Relaxed structures from a DFT study of Al substituting for Si at the (113) twin boundary in C54 TiSi2

They can include metastable forms and reference structures, such as a clean host or a free molecule. Learned potentials proposed many of the starting structures, and made any amorphous part.

A bicrystal and its third vector (1 Al, 95 Si and 48 Ti atoms), relaxed in r2SCAN:
144
Lattice="9.5151 0 -0.0043 3.6002 7.5218 -0.0008 -0.0129 0.003 28.5218" pbc="T T T"
Si 4.845 6.029 0.621
Si 9.605 6.03 0.617
Si 2.332 2.711 0.797
Si 7.09 2.711 0.798
Si 7.169 7.118 0.99
Si 11.926 7.117 0.988
Ti 4.736 3.608 1.321
Ti 9.493 3.608 1.317
Ti 1.09 0.758 1.962
Ti 5.847 0.758 1.96
Si 2.351 4.865 2.132
Si 7.109 4.865 2.132
Si 3.525 1.894 2.763
Si 8.283 1.895 2.766
Si 4.792 5.924 3.018
Si 9.55 5.923 3.014
Si 5.925 3.071 3.508
Si 10.683 3.072 3.504
Ti 7.141 7.052 3.669
Ti 11.898 7.052 3.667
Ti 3.531 4.16 4.306
Ti 8.288 4.159 4.308
Si 1.128 0.719 4.497
Si 5.886 0.718 4.496
Si 5.931 5.32 5.127
Si 10.687 5.318 5.123
Si 3.573 1.812 5.269
Si 8.332 1.812 5.274
Si 3.596 6.429 5.843
Si 8.353 6.428 5.844
Ti 5.935 2.955 6.048
Ti 10.693 2.954 6.046
Ti 2.35 0.055 6.635
Ti 7.108 0.051 6.633
Si 3.535 4.116 6.849
Si 8.298 4.114 6.853
Si 4.705 1.199 7.42
Si 9.465 1.203 7.429
Si 5.979 5.22 7.62
Si 10.739 5.214 7.622
Si 2.402 2.318 8.18
Si 7.16 2.313 8.173
Ti 3.572 6.371 8.385
Ti 8.335 6.37 8.389
Ti 4.762 3.45 8.982
Ti 9.516 3.453 8.994
Si 2.324 0.012 9.182
Si 7.088 0.005 9.178
Si 2.362 4.618 9.807
Si 7.12 4.619 9.799
Si 4.781 1.085 9.937
Si 9.548 1.083 9.951
Si 4.799 5.732 10.497
Si 9.563 5.726 10.523
Ti 2.349 2.266 10.722
Ti 7.114 2.276 10.702
Ti 7.153 6.825 11.326
Ti 11.911 6.831 11.325
Si 4.735 3.448 11.54
Si 9.492 3.465 11.564
Si 5.962 0.473 12.087
Si 1.203 0.466 12.223
Si 2.514 4.43 12.467
Si 7.272 4.42 12.459
Si 3.724 1.532 12.613
Si 8.463 1.541 12.624
Ti 4.793 5.596 12.992
Ti 9.526 5.686 13.069
Ti 10.697 2.675 13.731
Ti 5.953 2.609 13.757
Si 7.122 6.625 13.766
Si 12.039 6.601 13.769
Si 3.51 1.516 14.884
Si 8.231 1.502 14.892
Al 1.183 0.218 15.083
Si 5.998 4.836 15.06
Si 10.762 4.819 15.084
Si 5.93 0.434 15.274
Ti 3.604 3.947 15.556
Ti 8.345 3.93 15.588
Ti 7.297 6.761 16.242
Ti 11.917 6.774 16.246
Si 10.713 2.63 16.353
Si 5.977 2.679 16.394
Si 9.569 5.628 17.046
Si 4.792 5.683 16.994
Si 3.529 1.594 17.279
Si 8.312 1.603 17.279
Si 2.395 4.442 17.755
Si 7.164 4.457 17.78
Ti 5.944 0.48 17.942
Ti 1.187 0.479 17.951
Ti 4.796 3.37 18.566
Ti 9.562 3.365 18.564
Si 7.202 6.807 18.768
Si 11.956 6.804 18.769
Si 2.398 2.211 19.391
Si 7.157 2.21 19.389
Si 4.755 5.723 19.519
Si 9.512 5.71 19.54
Si 4.731 1.103 20.11
Si 9.491 1.099 20.106
Ti 2.395 4.572 20.311
Ti 7.148 4.574 20.316
Ti 5.975 7.476 20.898
Ti 10.735 7.476 20.899
Si 4.789 3.414 21.114
Si 9.549 3.413 21.111
Si 3.626 6.327 21.686
Si 8.378 6.328 21.691
Si 2.347 2.314 21.887
Si 7.108 2.313 21.887
Si 5.925 5.213 22.442
Si 10.686 5.213 22.437
Ti 9.51 1.158 22.65
Ti 4.753 1.159 22.653
Ti 3.569 4.075 23.259
Ti 8.328 4.074 23.26
Si 6.003 7.522 23.446
Si 10.759 7.521 23.442
Si 5.97 2.91 24.067
Si 10.727 2.909 24.064
Si 3.544 6.442 24.205
Si 8.303 6.442 24.207
Si 3.526 1.806 24.781
Si 8.284 1.806 24.782
Ti 5.973 5.255 24.978
Ti 10.731 5.255 24.972
Ti 1.171 0.705 25.589
Ti 5.929 0.705 25.589
Si 3.588 4.067 25.83
Si 8.346 4.067 25.831
Si 7.126 7.064 26.372
Si 11.884 7.063 26.367
Si 5.822 3.113 26.733
Si 10.58 3.113 26.728
Si 4.614 5.992 26.881
Si 9.373 5.992 26.877
Ti 3.569 1.871 27.318
Ti 8.326 1.871 27.317
Si 1.159 0.918 28.022
Si 5.916 0.918 28.022
Ti 2.37 4.922 28.02
Ti 7.127 4.922 28.021

A bicrystal and its third vector (96 Si and 48 Ti atoms), relaxed in r2SCAN:
144
Lattice="9.5151 0 0 3.6002 7.5218 0 0 0 28.5148" pbc="T T T"
Si 4.848 6.03 0.621
Si 9.606 6.03 0.621
Si 2.336 2.71 0.798
Si 7.093 2.71 0.798
Si 7.17 7.118 0.993
Si 11.928 7.118 0.993
Ti 4.739 3.608 1.32
Ti 9.497 3.608 1.32
Ti 1.094 0.757 1.963
Ti 5.852 0.757 1.963
Si 2.356 4.864 2.132
Si 7.114 4.864 2.132
Si 3.529 1.893 2.765
Si 8.286 1.893 2.765
Si 4.796 5.922 3.018
Si 9.554 5.922 3.018
Si 5.93 3.071 3.509
Si 10.688 3.071 3.509
Ti 7.145 7.051 3.672
Ti 11.903 7.051 3.672
Ti 3.535 4.159 4.308
Ti 8.292 4.159 4.308
Si 1.132 0.717 4.498
Si 5.89 0.717 4.498
Si 5.934 5.318 5.128
Si 10.692 5.318 5.128
Si 3.579 1.811 5.272
Si 8.336 1.811 5.272
Si 3.601 6.426 5.845
Si 8.359 6.426 5.845
Ti 5.94 2.953 6.051
Ti 10.698 2.953 6.051
Ti 2.355 0.052 6.635
Ti 7.113 0.052 6.635
Si 3.543 4.114 6.853
Si 8.3 4.114 6.853
Si 4.711 1.199 7.425
Si 9.468 1.199 7.425
Si 5.985 5.215 7.624
Si 10.742 5.215 7.624
Si 2.406 2.313 8.177
Si 7.164 2.313 8.177
Ti 3.58 6.369 8.389
Ti 8.338 6.369 8.389
Ti 4.764 3.452 8.995
Ti 9.522 3.452 8.995
Si 2.331 0.005 9.181
Si 7.089 0.005 9.181
Si 2.365 4.618 9.804
Si 7.122 4.618 9.804
Si 4.789 1.085 9.942
Si 9.546 1.085 9.942
Si 4.807 5.722 10.517
Si 9.565 5.722 10.517
Ti 2.36 2.272 10.712
Ti 7.118 2.272 10.712
Ti 7.162 6.822 11.325
Ti 11.919 6.822 11.325
Si 4.746 3.46 11.565
Si 9.503 3.46 11.565
Si 1.207 0.465 12.107
Si 5.965 0.465 12.107
Si 2.513 4.413 12.469
Si 7.271 4.413 12.469
Si 3.719 1.535 12.617
Si 8.477 1.535 12.617
Ti 4.766 5.657 13.052
Ti 9.524 5.657 13.052
Ti 5.962 2.606 13.756
Ti 10.72 2.606 13.756
Si 7.178 6.606 13.759
Si 11.935 6.606 13.759
Si 3.51 1.492 14.878
Si 8.267 1.492 14.878
Si 6.022 4.811 15.056
Si 10.779 4.811 15.056
Si 1.188 0.404 15.251
Si 5.945 0.404 15.251
Ti 3.618 3.914 15.578
Ti 8.376 3.914 15.578
Ti 7.263 6.765 16.22
Ti 12.021 6.765 16.22
Si 6.002 2.658 16.39
Si 10.759 2.658 16.39
Si 4.829 5.628 17.023
Si 9.587 5.628 17.023
Si 3.562 1.599 17.275
Si 8.319 1.599 17.275
Si 2.427 4.451 17.767
Si 7.185 4.451 17.767
Ti 1.212 0.471 17.929
Ti 5.97 0.471 17.929
Ti 4.823 3.363 18.565
Ti 9.58 3.363 18.565
Si 7.226 6.804 18.755
Si 11.983 6.804 18.755
Si 2.423 2.204 19.386
Si 7.181 2.204 19.386
Si 4.779 5.711 19.529
Si 9.537 5.711 19.529
Si 4.757 1.096 20.102
Si 9.514 1.096 20.102
Ti 2.418 4.569 20.308
Ti 7.175 4.569 20.308
Ti 6.002 7.47 20.892
Ti 10.76 7.47 20.892
Si 4.815 3.408 21.11
Si 9.573 3.408 21.11
Si 3.647 6.323 21.682
Si 8.405 6.323 21.682
Si 2.373 2.307 21.881
Si 7.131 2.307 21.881
Si 5.951 5.208 22.434
Si 10.709 5.208 22.434
Ti 4.778 1.153 22.646
Ti 9.535 1.153 22.646
Ti 3.594 4.07 23.253
Ti 8.351 4.07 23.253
Si 6.027 7.517 23.438
Si 10.784 7.517 23.438
Si 5.993 2.904 24.062
Si 10.75 2.904 24.062
Si 3.569 6.437 24.199
Si 8.327 6.437 24.199
Si 3.55 1.8 24.774
Si 8.308 1.8 24.774
Ti 5.997 5.25 24.97
Ti 10.755 5.25 24.97
Ti 1.196 0.7 25.583
Ti 5.954 0.7 25.583
Si 3.612 4.062 25.823
Si 8.37 4.062 25.823
Si 7.151 7.057 26.365
Si 11.908 7.057 26.365
Si 5.844 3.109 26.727
Si 10.602 3.109 26.727
Si 4.639 5.986 26.875
Si 9.396 5.986 26.875
Ti 3.591 1.865 27.309
Ti 8.349 1.865 27.309
Si 1.18 0.915 28.016
Si 5.937 0.915 28.016
Ti 2.395 4.916 28.014
Ti 7.153 4.916 28.014

A bicrystal and its third vector (1 Al, 47 Si and 24 Ti atoms), relaxed in r2SCAN:
72
Lattice="4.7576 0 -0.0047 -1.1574 7.5218 0.0033 -0.0282 0.0082 28.5181" pbc="T T T"
Si 0.088 6.031 0.623
Si 2.329 2.712 0.8
Si 2.412 7.117 0.989
Ti -0.024 3.61 1.323
Ti 1.088 0.759 1.961
Si 2.35 4.866 2.133
Si 3.524 1.894 2.766
Si 0.035 5.925 3.02
Si 1.166 3.072 3.509
Ti 2.383 7.052 3.67
Ti 3.529 4.16 4.307
Si 1.128 0.719 4.496
Si 1.174 5.32 5.129
Si 3.573 1.813 5.272
Si 3.596 6.431 5.843
Ti 1.177 2.955 6.049
Ti 2.349 0.055 6.633
Si 3.537 4.117 6.85
Si -0.052 1.204 7.433
Si 1.222 5.22 7.625
Si 2.403 2.318 8.177
Ti 3.574 6.372 8.387
Ti 0.003 3.451 8.986
Si 2.327 0.013 9.179
Si 2.365 4.619 9.804
Si 0.033 1.083 9.953
Si 0.045 5.739 10.507
Ti 2.351 2.27 10.713
Ti 2.391 6.834 11.331
Si -0.023 3.456 11.542
Si 1.208 0.474 12.208
Si 2.53 4.436 12.46
Si 3.72 1.541 12.619
Ti 0.049 5.624 13.012
Ti 1.178 2.685 13.737
Si 2.481 6.626 13.775
Si 3.463 1.529 14.894
Al 1.16 0.254 15.08
Si 1.229 4.842 15.096
Ti 3.574 3.962 15.563
Ti 2.435 6.769 16.267
Si 1.17 2.652 16.361
Si 0.014 5.686 17.013
Si 3.515 1.599 17.276
Si 2.369 4.445 17.763
Ti 1.156 0.49 17.953
Ti 0.015 3.374 18.562
Si 2.414 6.809 18.78
Si 2.368 2.219 19.388
Si -0.033 5.723 19.526
Si -0.057 1.109 20.111
Ti 2.362 4.58 20.313
Ti 1.188 7.484 20.901
Si 0.002 3.422 21.112
Si 3.594 6.333 21.69
Si 2.319 2.322 21.884
Si 1.138 5.22 22.441
Ti -0.035 1.166 22.655
Ti 3.54 4.081 23.258
Si 1.215 7.528 23.445
Si 1.183 2.916 24.067
Si 3.515 6.448 24.205
Si 3.494 1.812 24.781
Ti 1.186 5.263 24.977
Ti 1.141 0.712 25.587
Si 3.556 4.073 25.829
Si 2.339 7.071 26.373
Si 1.033 3.121 26.729
Si -0.174 5.997 26.88
Ti 3.538 1.88 27.318
Si 1.13 0.926 28.018
Ti 2.339 4.929 28.018

A bicrystal and its third vector (48 Si and 24 Ti atoms), relaxed in r2SCAN:
72
Lattice="4.7576 0 0 -1.1574 7.5218 0 0 0 28.5098" pbc="T T T"
Si 0.09 6.031 0.622
Si 2.334 2.712 0.799
Si 2.415 7.117 0.991
Ti -0.018 3.609 1.322
Ti 1.093 0.757 1.962
Si 2.354 4.864 2.133
Si 3.529 1.893 2.765
Si 0.039 5.923 3.018
Si 1.172 3.07 3.508
Ti 2.388 7.051 3.671
Ti 3.534 4.159 4.306
Si 1.132 0.717 4.498
Si 1.177 5.318 5.129
Si 3.579 1.811 5.27
Si 3.601 6.427 5.844
Ti 1.183 2.952 6.05
Ti 2.355 0.051 6.633
Si 3.543 4.113 6.851
Si -0.047 1.2 7.425
Si 1.227 5.214 7.621
Si 2.407 2.314 8.176
Ti 3.58 6.369 8.388
Ti 0.007 3.452 8.993
Si 2.331 0.005 9.179
Si 2.364 4.618 9.803
Si 0.03 1.085 9.939
Si 0.051 5.722 10.514
Ti 2.361 2.271 10.711
Ti 2.405 6.822 11.322
Si -0.012 3.461 11.563
Si 1.207 0.464 12.106
Si 2.513 4.413 12.465
Si 3.72 1.536 12.615
Ti 0.007 5.655 13.05
Ti 1.204 2.607 13.753
Si 2.417 6.607 13.755
Si 3.51 1.491 14.876
Si 1.266 4.81 15.054
Si 1.185 0.405 15.246
Ti 3.618 3.913 15.577
Ti 2.507 6.764 16.217
Si 1.246 2.657 16.388
Si 0.071 5.629 17.02
Si 3.562 1.599 17.273
Si 2.428 4.452 17.763
Ti 1.213 0.471 17.926
Ti 0.066 3.363 18.561
Si 2.469 6.804 18.753
Si 2.423 2.204 19.384
Si 0.022 5.711 19.525
Si -0.001 1.095 20.099
Ti 2.417 4.57 20.305
Ti 1.245 7.47 20.888
Si 0.058 3.409 21.106
Si 3.647 6.322 21.68
Si 2.373 2.307 21.876
Si 1.193 5.208 22.431
Ti 0.02 1.153 22.643
Ti 3.593 4.07 23.248
Si 1.269 7.517 23.434
Si 1.236 2.904 24.058
Si 3.57 6.437 24.194
Si 3.549 1.8 24.769
Ti 1.24 5.251 24.966
Ti 1.195 0.699 25.577
Si 3.612 4.061 25.818
Si 2.393 7.058 26.361
Si 1.087 3.109 26.72
Si -0.12 5.986 26.87
Ti 3.593 1.866 27.305
Si 1.184 0.914 28.01
Ti 2.396 4.915 28.008
